Relaxed structures: Zr4CP4

Biaxial strain was applied to Zr4CP4 in the (001) plane. Positive strain is tensile. Indices refer to the conventional cell of the ordered crystal (I4/mmm). The atoms and the rest of the lattice relaxed, so that the only stress is the imposed one.

Zr4CP4 (I4/mmm), -0.75% biaxial strain in the (001) plane, relaxed in PBEsol:
{"group": "I4/mmm", "cell": {"a": 4.551, "c": 20.375}, "sites": [["C", "2b", 0, 0, 0.5], ["P", "4d", 0, 0.5, 0.25], ["P", "4e", 0, 0, 0.0751], ["Zr", "4c", 0, 0.5, 0], ["Zr", "4e", 0, 0, 0.1993]]}

Zr4CP4 (I4/mmm), +0.75% biaxial strain in the (001) plane, relaxed in PBEsol:
{"group": "I4/mmm", "cell": {"a": 4.62, "c": 19.991}, "sites": [["C", "2b", 0, 0, 0.5], ["P", "4d", 0, 0.5, 0.25], ["P", "4e", 0, 0, 0.0751], ["Zr", "4c", 0, 0.5, 0], ["Zr", "4e", 0, 0, 0.2015]]}

Zr4CP4 (I4/mmm), +1.5% biaxial strain in the (001) plane, relaxed in PBEsol:
{"group": "I4/mmm", "cell": {"a": 4.654, "c": 19.801}, "sites": [["C", "2b", 0, 0, 0.5], ["P", "4d", 0, 0.5, 0.25], ["P", "4e", 0, 0, 0.0751], ["Zr", "4c", 0, 0.5, 0], ["Zr", "4e", 0, 0, 0.2026]]}

Zr4CP4 (I4/mmm), +1.5% biaxial strain in the (001) plane, other dimensions held, relaxed in PBEsol:
{"group": "I4/mmm", "cell": {"a": 4.654, "c": 20.181}, "sites": [["C", "2b", 0, 0, 0.5], ["P", "4d", 0, 0.5, 0.25], ["P", "4e", 0, 0, 0.075], ["Zr", "4c", 0, 0.5, 0], ["Zr", "4e", 0, 0, 0.2015]]}
